Relaxed point defects in Li2Sn3O7 (P-1)

Each is one defect in a periodic cell, named by the atoms that it adds and removes. Nearby atoms may have rearranged, and its site needn't be the most stable one. Unless it was free, the lattice is the bulk crystal's, which may come from another functional.

Al in place of one Sn atom (AlLi16O56Sn23, charge +1), loosely relaxed in r2SCAN+rVV10:
96
Lattice="-1.6823 0.2663 -9.5749 -9.5428 3.4147 4.9157 1.2604 10.8478 -4.7281" pbc="T T T"
O -2.363 11.59 -13.039
Li -3.925 12.028 -11.86
O -1.098 8.041 -10.61
O -3.471 10.228 -10.587
O -1.665 5.101 -10.501
O -0.479 11.181 -10.52
O -5.828 12.208 -10.451
Sn -2.94 8.431 -9.661
Sn -1.112 3.271 -9.617
Sn -5.289 10.389 -9.504
Sn -7.72 12.532 -9.48
Sn -3.507 5.431 -9.376
Sn -2.238 11.575 -9.422
O -9.81 12.914 -8.703
O -2.868 3.633 -8.512
O -1.701 9.734 -8.52
O -5.229 5.631 -8.379
O -2.236 6.806 -8.438
O -4.487 8.876 -8.401
O -7.102 10.836 -8.442
O -4.062 11.727 -8.359
O -7.794 7.839 -8.297
Li -1.726 0.498 -7.785
Li -5.814 7.46 -7.772
Li -1.207 7.919 -7.174
Li -9.288 8.245 -7.074
Li -3.506 9.961 -7.052
Li -2.939 3.639 -6.464
Li -7.079 10.786 -6.385
O -0.97 3.256 -5.922
O -3.481 5.475 -5.864
O -4.287 2.247 -5.791
O -6.524 4.285 -5.8
O -8.847 6.508 -5.769
O -0.493 6.558 -5.829
O -5.042 10.368 -5.84
O -7.723 12.59 -5.78
O -5.837 7.471 -5.725
O -8.383 9.369 -5.735
O -2.235 11.336 -5.72
O -2.712 8.54 -5.637
O 0.53 9.425 -5.291
Sn -0.019 4.711 -4.902
Sn -5.22 5.656 -4.896
Sn -8.335 4.712 -4.819
Sn -4.119 11.832 -4.814
Sn -2.309 6.676 -4.746
Sn -9.401 12.811 -4.694
Sn -0.6 1.731 -4.597
Sn -5.863 2.67 -4.56
Sn -7.604 7.846 -4.618
Sn -4.722 8.86 -4.501
Sn -9.943 9.817 -4.513
Sn -1.563 9.774 -4.362
O -7.755 3.022 -3.665
O -1.559 5.151 -3.651
O -7.055 6.005 -3.745
O -4.068 7.078 -3.673
O -0.943 7.953 -3.68
O -2.324 1.93 -3.593
O -4.904 4.133 -3.556
O -9.886 5.162 -3.583
O -9.418 8.022 -3.556
O -5.702 12.288 -3.596
O -6.453 9.078 -3.524
O -3.441 10.203 -3.548
O -9.066 11.264 -3.399
Li -2.906 3.757 -3.025
Li -7.085 10.881 -2.919
Li -6.367 4.599 -2.33
Li -0.627 6.323 -2.348
Li -9.001 6.291 -2.237
Li -4.169 7.074 -1.62
O -0.575 1.755 -1.125
O -5.931 2.772 -1.054
O -2.181 6.704 -1.116
O -2.947 3.75 -1.002
O -5.489 5.666 -0.992
O -7.753 7.707 -0.962
O -4.772 8.906 -1.019
O -7.257 10.869 -0.856
O -8.308 4.795 -0.833
Sn -2.3 1.955 -0.139
Sn -7.752 2.946 0.001
Sn -6.504 9.101 -0.034
Sn -4.699 4.136 0.093
Al -8.9 10.996 0.178
Sn -7.039 6.092 0.266
O -4.144 2.297 0.986
O -8.331 9.483 1.085
O -9.493 3.343 1.174
O -6.502 4.283 1.169
O -8.86 6.513 1.238
Li -6.044 2.667 2.425
Li -9.412 3.47 3.15
O -7.587 3.025 3.642

Al in place of one Sn atom (AlLi16O56Sn23, atomic moments summing to 0.8 μB), loosely relaxed in r2SCAN+rVV10:
96
Lattice="-1.6823 0.2663 -9.5749 -9.5428 3.4147 4.9157 1.2604 10.8478 -4.7281" pbc="T T T"
O -2.38 11.542 -13.119
Li -3.903 11.889 -11.879
O -1.105 8.015 -10.621
O -3.534 10.202 -10.565
O -1.67 5.106 -10.492
O -0.462 11.197 -10.546
O -5.83 12.156 -10.39
Sn -1.113 3.259 -9.658
Sn -2.93 8.424 -9.654
Sn -5.323 10.368 -9.421
Sn -2.217 11.561 -9.438
Sn -3.502 5.432 -9.342
Sn -7.665 12.522 -9.263
O -1.673 9.729 -8.57
O -2.858 3.626 -8.512
O -5.232 5.646 -8.357
O -2.225 6.813 -8.428
O -7.678 7.995 -8.448
O -4.491 8.848 -8.391
O -7.091 10.709 -8.41
O -4.023 11.718 -8.347
O -9.377 12.79 -8.269
Li -1.667 0.342 -7.859
Li -5.807 7.473 -7.772
Li -0.96 8.238 -7.147
Li -9.243 8.342 -7.12
Li -3.559 10.033 -7.077
Li -2.906 3.617 -6.468
Li -7.081 10.771 -6.391
O -0.935 3.292 -5.916
O -3.495 5.445 -5.888
O -0.53 6.532 -5.857
O -5.095 10.403 -5.86
O -4.273 2.202 -5.837
O -6.515 4.259 -5.82
O -8.829 6.507 -5.778
O -0.072 9.363 -5.815
O -2.339 11.431 -5.783
O -7.633 12.618 -5.783
O -5.872 7.445 -5.747
O -2.888 8.513 -5.672
O -8.378 9.356 -5.713
Sn -5.227 5.639 -4.909
Sn -8.334 4.688 -4.838
Sn -2.335 6.667 -4.789
Sn -4.165 11.854 -4.814
Sn -9.36 12.808 -4.794
Sn -0.576 1.772 -4.593
Sn -5.819 2.647 -4.588
Sn -7.604 7.839 -4.593
Sn -4.728 8.847 -4.584
Sn -1.621 9.813 -4.573
Sn -9.94 9.81 -4.483
O -7.052 5.987 -3.754
O -1.532 5.172 -3.674
O -4.098 7.053 -3.695
O -2.319 1.952 -3.624
O -7.633 3.066 -3.623
O -4.862 4.114 -3.588
O -9.889 5.159 -3.612
O -1.106 8.017 -3.632
O -3.466 10.21 -3.599
O -5.708 12.334 -3.576
O -9.422 8.002 -3.55
O -6.409 9.06 -3.528
O -8.999 11.278 -3.473
Li -2.884 3.772 -3.026
Li -7.021 10.879 -2.866
Li -6.354 4.515 -2.352
Li -9.05 6.259 -2.259
Li -0.682 6.3 -2.322
Li -4.19 7.025 -1.668
Li -8.294 14.183 -1.544
O -0.604 1.759 -1.15
O -2.202 6.7 -1.087
O -5.937 2.813 -1.032
O -2.949 3.77 -0.98
O -5.458 5.651 -1.036
O -8.297 4.85 -0.858
O -7.661 7.872 -0.923
O -4.963 8.783 -0.849
O -7.06 10.805 -0.841
Sn -2.318 1.961 -0.133
Sn -7.742 3.014 0.033
Sn -9.495 8.167 0
Sn -4.705 4.15 0.125
Al -6.589 9.183 0.052
Sn -6.997 6.213 0.16
Sn -8.82 11.262 0.219
O -4.155 2.306 0.998
O -9.495 3.373 1.144
O -8.237 9.453 1.111
O -6.508 4.385 1.157
O -8.793 6.551 1.218
Li -6.081 2.584 2.494
O -7.587 2.955 3.719

Al in place of one Sn atom (AlLi32O112Sn47, charge -1), relaxed in r2SCAN+rVV10:
192
Lattice="5.8544 6.8828 9.5874 5.8235 -7.3975 9.4812 10.7723 -6.8472 -9.75" pbc="T T T"
Li 10.791 -6.767 -8.018
O 10.739 -6.767 -5.988
O 8.203 -4.891 -5.993
Sn 8.991 -6.403 -4.874
Sn 11.867 -5.353 -4.767
Sn 6.649 -4.434 -4.757
O 12.494 -7.173 -3.937
O 13.145 -3.986 -3.852
O 10.135 -5.168 -3.776
O 7.595 -2.977 -3.74
Li 13.677 -10.566 -3.317
Li 9.569 -3.324 -3.204
Li 14.383 -2.519 -2.6
Li 6.101 -2.581 -2.509
Li 12.444 -7.191 -1.905
O 11.109 -8.595 -1.257
O 14.403 -7.542 -1.337
O 11.87 -5.361 -1.303
O 14.833 -4.295 -1.272
O 13.644 -10.473 -1.248
O 8.856 -6.523 -1.235
O 6.514 -4.306 -1.197
O 9.501 -3.344 -1.166
O 6.971 -1.459 -1.161
O 15.284 -1.439 -1.234
O 12.477 -2.293 -1.08
O 4.147 -2.303 -0.999
Sn 15.36 -6.087 -0.316
Sn 10.141 -5.146 -0.322
Sn 13.026 -4.127 -0.211
Sn 11.896 -10.101 -0.133
Sn 16.067 -2.953 -0.122
Sn 14.774 -9.081 -0.031
Sn 9.56 -8.138 -0.015
Sn 7.755 -2.969 -0.039
Sn 10.644 -1.946 0.024
Sn 13.734 -0.992 0.012
Sn 5.419 -1.008 0.081
Sn 2.319 -1.966 0.156
O 16.637 -4.785 0.746
O 15.407 -10.886 0.81
O 8.313 -4.805 0.826
O 16.061 -7.711 0.883
O 13.804 -5.632 0.92
O 11.265 -3.752 0.894
O 13.046 -8.868 0.96
O 10.505 -6.677 1
O 5.946 -2.804 1.025
O 14.262 -2.788 0.953
O 8.922 -1.731 1.033
O 17.218 -1.717 0.975
O 11.91 -0.577 0.987
O 14.682 0.475 1.02
O 3.602 -0.584 1.064
O 6.366 0.455 1.093
Li 12.473 -7.036 1.559
Li 8.334 0.091 1.646
Li 17.482 -6.354 2.227
Li 9.006 -6.285 2.243
Li 6.333 -4.538 2.348
Li 14.699 -4.521 2.268
Li 4.869 0.852 2.336
Li 13.188 0.865 2.254
Li 15.365 -10.869 2.855
Li 11.213 -3.759 2.941
O 17.323 -11.222 3.404
O 14.792 -9.037 3.436
O 11.77 -10.213 3.51
O 9.409 -7.998 3.548
O 17.779 -7.952 3.471
O 18.284 -5.251 3.548
O 13.187 -4.116 3.493
O 15.971 -3.086 3.522
O 10.629 -1.931 3.536
O 12.415 -7.033 3.59
O 9.863 -5.156 3.589
O 4.836 -4.124 3.562
O 7.612 -3.09 3.598
O 2.326 -1.943 3.6
O 5.284 -0.873 3.638
O 13.609 -0.865 3.56
O 7.024 -6.004 3.734
O 15.384 -5.98 3.663
O 8.274 0.09 3.683
O 5.742 1.976 3.677
O 2.923 1.137 3.83
O 11.234 1.143 3.752
Sn 18.271 -9.727 4.405
Sn 13.07 -8.834 4.426
Sn 17.229 -1.701 4.433
Sn 15.984 -7.804 4.519
Sn 14.156 -2.671 4.509
Sn 8.899 -1.725 4.523
Al 18.964 -6.655 4.606
Sn 5.791 -2.681 4.584
Sn 11.796 -0.702 4.618
Sn 10.662 -6.659 4.705
Sn 16.743 -4.738 4.732
Sn 3.468 -0.703 4.697
Sn 13.577 -5.647 4.812
Sn 8.28 -4.724 4.818
Sn 6.516 0.463 4.798
Sn 9.403 1.486 4.899
Sn 4.187 2.453 4.914
O 19.487 -8.401 5.463
O 11.219 -8.499 5.571
O 14.196 -7.454 5.643
O 17.271 -6.519 5.635
O 15.402 -1.354 5.588
O 16.708 -9.332 5.656
O 19.986 -5.518 5.664
O 14.871 -4.277 5.718
O 12.584 -2.209 5.738
O 7.072 -1.376 5.664
O 10.04 -0.325 5.735
O 8.843 -6.506 5.766
O 11.834 -5.435 5.791
O 6.461 -4.298 5.796
O 9.253 -3.266 5.83
O 17.607 -3.223 5.752
O 4.244 -2.215 5.823
O 13.027 0.646 5.774
O 10.683 2.866 5.812
O 4.708 0.638 5.856
O 7.675 1.698 5.887
O 5.113 3.921 5.93
Li 11.237 -3.61 6.37
Li 7.077 3.541 6.466
Li 17.668 -8.069 6.908
Li 16.111 -2.854 6.975
Li 9.254 -8.224 7.066
Li 7.762 -2.864 7.063
Li 13.445 -1.078 7.08
Li 5.11 -1.089 7.162
Li 14.135 -7.454 7.667
Li 9.981 -0.321 7.773
O 16.107 -7.8 8.208
O 7.771 -7.833 8.317
O 10.539 -6.79 8.34
O 18.855 -6.776 8.282
O 5.231 -5.638 8.348
O 13.548 -5.623 8.27
O 16.512 -4.556 8.304
O 11.95 -0.68 8.318
O 9.405 1.52 8.346
O 8.193 -4.579 8.373
O 11.187 -3.605 8.413
O 8.648 -1.736 8.393
O 6.394 0.342 8.425
O 14.14 -2.553 8.494
O 7.048 3.531 8.509
O 5.828 -2.575 8.563
Sn 17.038 -6.354 9.249
Sn 20.132 -5.396 9.174
Sn 8.719 -6.37 9.325
Sn 11.819 -5.412 9.255
Sn 12.893 0.781 9.337
Sn 7.677 1.718 9.342
Sn 6.383 -4.408 9.441
Sn 14.7 -4.388 9.362
Sn 9.432 -3.235 9.528
Sn 10.556 2.741 9.457
Sn 12.312 -2.209 9.64
Sn 7.099 -1.275 9.64
O 18.302 -5.052 10.333
O 9.994 -5.07 10.399
O 15.481 -5.897 10.487
O 12.947 -4.017 10.478
O 15.937 -3.05 10.521
O 7.171 -5.911 10.569
O 7.623 -3.07 10.588
O 10.582 -1.998 10.616
O 13.596 -0.835 10.556
O 8.071 0.177 10.627
O 11.337 1.23 10.573
O 8.805 3.106 10.569
Li 9.989 -0.171 11.278
Li 16.353 -4.769 11.831
Li 8.036 -4.772 11.918
Li 12.871 -3.997 12.527
Li 8.726 3.036 12.636
O 14.855 -4.376 13.065
O 12.258 -2.173 13.115
O 9.305 -3.354 13.168
O 9.837 -0.151 13.281
Sn 15.8 -2.906 14.075
Sn 10.515 -1.917 14.11
Sn 13.429 -0.948 14.191
Sn 10.951 1.213 14.483
O 14.238 -2.459 15.307
O 11.696 -0.565 15.319
Li 11.655 -0.585 17.333
